Relaxed structures: R-3m Y2C(0001) on P63/mmc PtSb(10-10)

12 cells of Y2C(0001) on 6 of PtSb(10-10), with [2-1-10] along [0001]; the film is strained by +1.9% and −0.2% in the plane and −0.3% along its normal. The learned potential PET-MAD placed the film on the substrate, for up to three pairs of terminations. DFT then relaxed up to 6 Å on each side of the interface, with the rest of the substrate held and the rest of the film rigid, and the same atoms of each slab alone.

The interface (24 C, 48 Pt, 48 Sb and 48 Y atoms), relaxed in r2SCAN+rVV10:
168
Lattice="0 11.0406 0 -12.4799 0 0 0 0 38.4" pbc="T T F"
Sb -8.32 1.378 7.246
Sb -4.16 1.378 7.246
Sb 0 1.378 7.246
Sb -8.32 6.899 7.246
Sb -4.16 6.899 7.246
Sb 0 6.899 7.246
Pt -10.406 0.005 8.461
Pt -6.246 0.005 8.461
Pt -2.086 0.005 8.461
Pt -10.402 2.747 8.459
Pt -6.242 2.747 8.459
Pt -2.082 2.747 8.459
Pt -10.406 5.526 8.461
Pt -6.246 5.526 8.461
Pt -2.086 5.526 8.461
Pt -10.402 8.267 8.459
Pt -6.242 8.267 8.459
Pt -2.082 8.267 8.459
Sb -8.321 4.137 9.503
Sb -4.161 4.137 9.503
Sb -0.001 4.137 9.503
Sb -8.321 9.657 9.503
Sb -4.161 9.657 9.503
Sb -0.001 9.657 9.503
Sb -10.4 1.378 10.786
Sb -6.24 1.378 10.786
Sb -2.08 1.378 10.786
Sb -10.4 6.899 10.786
Sb -6.24 6.899 10.786
Sb -2.08 6.899 10.786
Pt -8.32 2.765 11.95
Pt -4.16 2.765 11.95
Pt 0 2.765 11.95
Pt -8.321 5.516 11.947
Pt -4.161 5.516 11.947
Pt -0.001 5.516 11.947
Pt -8.32 8.285 11.95
Pt -4.16 8.285 11.95
Pt 0 8.285 11.95
Pt -8.321 11.036 11.947
Pt -4.161 11.036 11.947
Pt -0.001 11.036 11.947
Sb -10.4 4.14 13.136
Sb -6.24 4.14 13.136
Sb -2.08 4.14 13.136
Sb -10.4 9.661 13.136
Sb -6.24 9.661 13.136
Sb -2.08 9.661 13.136
Sb -8.32 1.38 14.336
Sb -4.16 1.38 14.336
Sb 0 1.38 14.336
Sb -8.32 6.9 14.336
Sb -4.16 6.9 14.336
Sb 0 6.9 14.336
Pt -2.07 2.743 15.517
Pt -6.262 2.758 15.536
Pt -10.359 5.495 15.506
Pt -6.308 5.522 15.531
Pt -2.026 5.51 15.477
Pt -10.388 8.269 15.527
Pt -2.132 8.296 15.507
Pt -6.217 11.039 15.539
Pt -2.059 11.034 15.539
Pt -10.412 0.003 15.576
Pt -10.392 2.748 15.582
Pt -6.253 8.271 15.57
Sb -4.163 4.124 16.573
Sb -0.006 4.102 16.739
Sb -12.444 9.698 16.707
Sb -4.188 9.664 16.732
Sb -8.315 4.135 16.816
Sb -8.334 9.662 16.755
Sb -2.116 6.893 17.813
Sb -1.99 1.278 17.947
Sb -10.379 6.761 17.918
Sb -10.317 1.395 18.012
Sb -6.408 1.359 18.008
Sb -6.278 6.9 17.983
Pt -4.154 2.635 18.811
Pt -4.115 5.646 18.845
Pt -0.195 8.227 18.943
Pt -8.331 8.201 19.017
Pt -12.469 2.676 19.135
Pt -0.078 5.538 19.12
Pt -4.17 10.977 19.07
Pt -8.26 5.396 19.275
Pt -12.28 10.995 19.274
Sb -2.231 4.098 19.947
Pt -4.467 8.138 19.861
Sb -5.925 4.142 20.022
Sb -2.113 9.677 20.036
Sb -6.474 9.895 19.992
Pt -8.206 2.687 20.174
Sb -10.501 4.202 20.181
Sb -10.527 9.002 20.192
Pt -9.542 0.432 20.486
Y -4.033 6.248 22.145
Y -0.792 0.693 22.248
Y -4.006 2.578 22.215
Y -0.76 8.095 22.285
Y -4.088 9.871 22.277
Y -7.233 0.765 22.398
Y -0.667 4.372 22.369
Y -10.192 6.34 22.399
Y -7.143 8.04 22.363
Y -7.292 4.35 22.512
Y -10.159 2.417 22.555
Y -10.153 10.014 22.828
C -2.966 0.75 23.535
C -2.91 4.382 23.634
C -6.061 6.261 23.638
C -2.931 8.039 23.607
C -12.302 2.498 23.725
C -6.059 2.56 23.714
C -12.258 6.271 23.675
C -9.128 8.049 23.846
C -12.355 9.939 23.752
C -6.073 9.885 23.756
C -9.19 4.418 23.922
C -9.138 0.753 24.12
Y -1.953 2.543 24.93
Y -4.978 4.413 24.938
Y -1.933 6.231 24.911
Y -1.973 9.912 24.923
Y -5.01 0.727 24.953
Y -4.999 8.037 24.971
Y -11.273 4.405 25.097
Y -8.117 6.246 25.128
Y -11.303 8.049 25.128
Y -11.357 0.756 25.225
Y -8.088 2.59 25.232
Y -8.023 9.899 25.225
Y -9.166 0.718 28.437
Y -2.926 0.718 28.437
Y -12.286 2.558 28.437
Y -6.046 2.558 28.437
Y -9.166 4.398 28.437
Y -2.926 4.398 28.437
Y -12.286 6.239 28.437
Y -6.046 6.239 28.437
Y -9.166 8.079 28.437
Y -2.926 8.079 28.437
Y -12.286 9.919 28.437
Y -6.046 9.919 28.437
C -11.251 0.718 29.817
C -5.011 0.718 29.817
C -8.131 2.559 29.817
C -1.891 2.559 29.817
C -11.251 4.399 29.817
C -5.011 4.399 29.817
C -8.131 6.239 29.817
C -1.891 6.239 29.817
C -11.251 8.079 29.817
C -5.011 8.079 29.817
C -8.131 9.919 29.817
C -1.891 9.919 29.817
Y -7.088 0.719 31.098
Y -0.848 0.719 31.098
Y -10.208 2.559 31.098
Y -3.968 2.559 31.098
Y -7.088 4.399 31.098
Y -0.848 4.399 31.098
Y -10.208 6.239 31.098
Y -3.968 6.239 31.098
Y -7.088 8.079 31.098
Y -0.848 8.079 31.098
Y -10.208 9.919 31.098
Y -3.968 9.919 31.098

The strained slab of R-3m Y2C(0001) alone (24 C and 48 Y atoms), relaxed in r2SCAN+rVV10:
72
Lattice="0 11.0406 0 -12.4799 0 0 0 0 22.4" pbc="T T F"
Y -7.113 0.714 6.929
Y -0.873 0.714 6.929
Y -10.233 2.554 6.929
Y -3.993 2.554 6.929
Y -7.113 4.394 6.929
Y -0.873 4.394 6.929
Y -10.233 6.234 6.929
Y -3.993 6.234 6.929
Y -7.113 8.075 6.929
Y -0.873 8.075 6.929
Y -10.233 9.915 6.929
Y -3.993 9.915 6.929
C -9.196 0.714 8.124
C -2.956 0.714 8.124
C -12.316 2.554 8.124
C -6.076 2.554 8.124
C -9.196 4.395 8.124
C -2.956 4.395 8.124
C -12.316 6.235 8.124
C -6.076 6.235 8.124
C -9.196 8.075 8.124
C -2.956 8.075 8.124
C -12.316 9.915 8.124
C -6.076 9.915 8.124
Y -11.273 0.715 9.584
Y -5.033 0.715 9.584
Y -8.153 2.555 9.584
Y -1.913 2.555 9.584
Y -11.273 4.395 9.584
Y -5.033 4.395 9.584
Y -8.153 6.235 9.584
Y -1.913 6.235 9.584
Y -11.273 8.075 9.584
Y -5.033 8.075 9.584
Y -8.153 9.915 9.584
Y -1.913 9.915 9.584
Y -9.187 0.729 12.881
Y -2.947 0.729 12.881
Y -12.307 2.57 12.881
Y -6.067 2.57 12.881
Y -9.187 4.41 12.881
Y -2.947 4.41 12.881
Y -12.307 6.25 12.881
Y -6.067 6.25 12.881
Y -9.187 8.09 12.881
Y -2.947 8.09 12.881
Y -12.307 9.93 12.881
Y -6.067 9.93 12.881
C -11.272 0.73 14.261
C -5.032 0.73 14.261
C -8.152 2.57 14.261
C -1.912 2.57 14.261
C -11.272 4.41 14.261
C -5.032 4.41 14.261
C -8.152 6.25 14.261
C -1.912 6.25 14.261
C -11.272 8.09 14.261
C -5.032 8.09 14.261
C -8.152 9.93 14.261
C -1.912 9.93 14.261
Y -7.109 0.73 15.542
Y -0.869 0.73 15.542
Y -10.229 2.57 15.542
Y -3.989 2.57 15.542
Y -7.109 4.41 15.542
Y -0.869 4.41 15.542
Y -10.229 6.25 15.542
Y -3.989 6.25 15.542
Y -7.109 8.091 15.542
Y -0.869 8.091 15.542
Y -10.229 9.931 15.542
Y -3.989 9.931 15.542
